Relaxed crystal structures

CsPaO3 (Pm-3m), relaxed in r2SCAN+rVV10:
{"group": "Pm-3m", "cell": {"a": 4.416}, "sites": [["Cs", "1a", 0, 0, 0], ["Pa", "1b", 0.5, 0.5, 0.5], ["O", "3c", 0, 0.5, 0.5]]}

NaPaO3 (Pnma), relaxed in r2SCAN+rVV10:
{"group": "Pbnm", "cell": {"a": 5.774, "b": 5.947, "c": 8.321}, "sites": [["Na", "4c", 0.993, 0.0385, 0.25], ["Pa", "4b", 0.5, 0, 0], ["O", "4c", 0.1066, 0.4562, 0.25], ["O", "8d", 0.6915, 0.3047, 0.0562]]}

KPaO3 (Pm-3m), relaxed in r2SCAN+rVV10:
{"group": "Pm-3m", "cell": {"a": 4.346}, "sites": [["K", "1a", 0, 0, 0], ["Pa", "1b", 0.5, 0.5, 0.5], ["O", "3c", 0, 0.5, 0.5]]}

NaPaO3 (R-3), relaxed in r2SCAN+rVV10:
{"group": "R-3", "cell": {"a": 5.959, "c": 14.941}, "sites": [["Na", "6c", 0, 0, 0.3688], ["Pa", "6c", 0, 0, 0.1513], ["O", "18f", 0.3064, 0.0305, 0.2399]]}

NaPaO3 (Pnma), relaxed in r2SCAN:
{"group": "Pbnm", "cell": {"a": 5.807, "b": 5.97, "c": 8.358}, "sites": [["Na", "4c", 0.9938, 0.0352, 0.25], ["Pa", "4b", 0.5, 0, 0], ["O", "4c", 0.1033, 0.4597, 0.25], ["O", "8d", 0.6936, 0.3029, 0.0543]]}

FrPaO3 (Pm-3m), relaxed in r2SCAN+rVV10:
{"group": "Pm-3m", "cell": {"a": 4.444}, "sites": [["Fr", "1a", 0, 0, 0], ["Pa", "1b", 0.5, 0.5, 0.5], ["O", "3c", 0, 0.5, 0.5]]}

CsPaO3 (Fd-3m), relaxed in r2SCAN+rVV10:
{"group": "Fd-3m", "origin": 2, "cell": {"a": 11.661}, "sites": [["Cs", "16d", 0.5, 0.5, 0.5], ["Pa", "16c", 0, 0, 0], ["O", "48f", 0.3136, 0.125, 0.125]]}

CsPaO3 (C2/m), relaxed in r2SCAN+rVV10:
{"group": "C2/m", "cell": {"a": 10.688, "b": 9.507, "c": 8.569, "beta": 96.87}, "sites": [["Cs", "4i", 0.6675, 0, 0.2404], ["Cs", "4h", 0, 0.244, 0.5], ["Pa", "4g", 0, 0.1922, 0], ["Pa", "4i", 0.2642, 0, 0.197], ["O", "4i", 0.1238, 0, 0.9635], ["O", "4i", 0.3385, 0, 0.4206], ["O", "8j", 0.1236, 0.1706, 0.2141], ["O", "8j", 0.3925, 0.1584, 0.1142]]}

CsPaO3 (P63/mmc), relaxed in r2SCAN+rVV10:
{"group": "P6_3/mmc", "cell": {"a": 6.516, "c": 10.819}, "sites": [["Cs", "2a", 0, 0, 0], ["Cs", "2c", "1/3", "2/3", 0.25], ["Pa", "4f", "1/3", "2/3", 0.6037], ["O", "6g", 0.5, 0, 0], ["O", "6h", 0.8, 0.6, 0.25]]}

CsPaO3 (Cmcm), relaxed in r2SCAN+rVV10:
{"group": "Cmcm", "cell": {"a": 4.306, "b": 20.676, "c": 4.457}, "sites": [["Cs", "4c", 0.5, 0.186, 0.75], ["Pa", "4c", 0, 0.0691, 0.25], ["O", "4c", 0, 0.1661, 0.25], ["O", "4c", 0.5, 0.0735, 0.25], ["O", "4c", 0, 0.0419, 0.75]]}

CsPaO3 (R-3), relaxed in r2SCAN+rVV10:
{"group": "R-3", "cell": {"a": 6.127, "c": 19.722}, "sites": [["Cs", "6c", 0, 0, 0.3658], ["Pa", "6c", 0, 0, 0.163], ["O", "18f", 0.3253, 0.0725, 0.2257]]}

CsPaO3 (Cmmm), relaxed in r2SCAN+rVV10:
{"group": "Cmmm", "cell": {"a": 13.164, "b": 6.426, "c": 4.344}, "sites": [["Cs", "4h", 0.3711, 0, 0.5], ["Pa", "4g", 0.1332, 0, 0], ["O", "4h", 0.1398, 0, 0.5], ["O", "4i", 0, 0.204, 0], ["O", "4e", 0.25, 0.25, 0]]}
